Relaxed point defects in TiAl3 (I4/mmm)

Each is one defect in a periodic cell, named by the atoms that it adds and removes. Nearby atoms may have rearranged, and its site needn't be the most stable one. Unless it was free, the lattice is the bulk crystal's, which may come from another functional.

One interstitial Cu atom (Al48CuTi16), relaxed in r2SCAN with the lattice free:
65
Lattice="7.6902 7.6902 0 -7.6902 0 -8.6047 -15.3805 15.3804 -17.2094" pbc="T T T"
Al -17.307 19.045 -23.557
Al -15.211 21.141 -23.557
Ti -17.307 13.451 -21.492
Al -19.241 15.385 -21.537
Ti -13.461 17.296 -21.492
Al -17.307 11.398 -19.46
Al -15.254 13.451 -19.46
Al -13.451 15.391 -19.341
Al -11.557 17.286 -19.341
Al -9.616 21.141 -18.039
Al -13.461 9.605 -17.197
Ti -11.536 11.531 -17.197
Al -13.458 13.451 -17.193
Al -9.616 13.451 -17.198
Ti -11.536 15.37 -17.197
Ti -7.696 15.37 -17.197
Al -9.616 17.293 -17.193
Ti -7.74 19.264 -17.189
Al -9.616 11.529 -15.053
Al -11.538 13.451 -15.053
Al -7.695 13.451 -15.053
Al -9.616 15.372 -15.053
Al -11.562 9.616 -15.048
Al -5.782 15.396 -15.048
Al -7.671 17.285 -15.048
Al -5.76 19.195 -15.048
Al -7.681 7.695 -12.861
Ti -9.616 9.61 -12.889
Ti -5.771 9.605 -12.888
Al -11.551 11.516 -12.933
Al -7.682 11.516 -12.933
Al -3.861 11.516 -12.861
Ti -5.775 13.451 -12.889
Al -7.682 15.385 -12.933
Al -3.861 15.385 -12.861
Al -7.694 5.76 -10.736
Al -5.781 7.701 -10.737
Al -7.676 9.595 -10.737
Al -3.867 9.615 -10.737
Al -5.761 11.51 -10.737
Al -1.926 11.528 -10.736
Al -3.849 13.451 -10.736
Al -1.926 15.373 -10.736
Al -5.771 1.915 -8.593
Ti -3.803 3.884 -8.584
Al -5.774 5.76 -8.589
Ti -3.803 7.637 -8.584
Ti -0.049 7.637 -8.584
Al -1.926 9.609 -8.589
Ti -0.006 11.531 -8.593
Cu -1.926 5.76 -7.247
Al -3.872 1.904 -6.443
Al 1.93 7.706 -6.443
Al 0.02 9.616 -6.443
Al 1.908 11.505 -6.443
Al -4.021 5.76 -6.348
Al -1.926 7.856 -6.348
Ti -1.926 1.911 -4.284
Al 0.009 3.825 -4.257
Ti -1.926 5.76 -4.317
Ti 1.923 5.76 -4.284
Al -1.926 0.122 -2.251
Al 3.712 5.76 -2.251
Al 0.015 1.925 -2.132
Al 1.909 3.82 -2.132
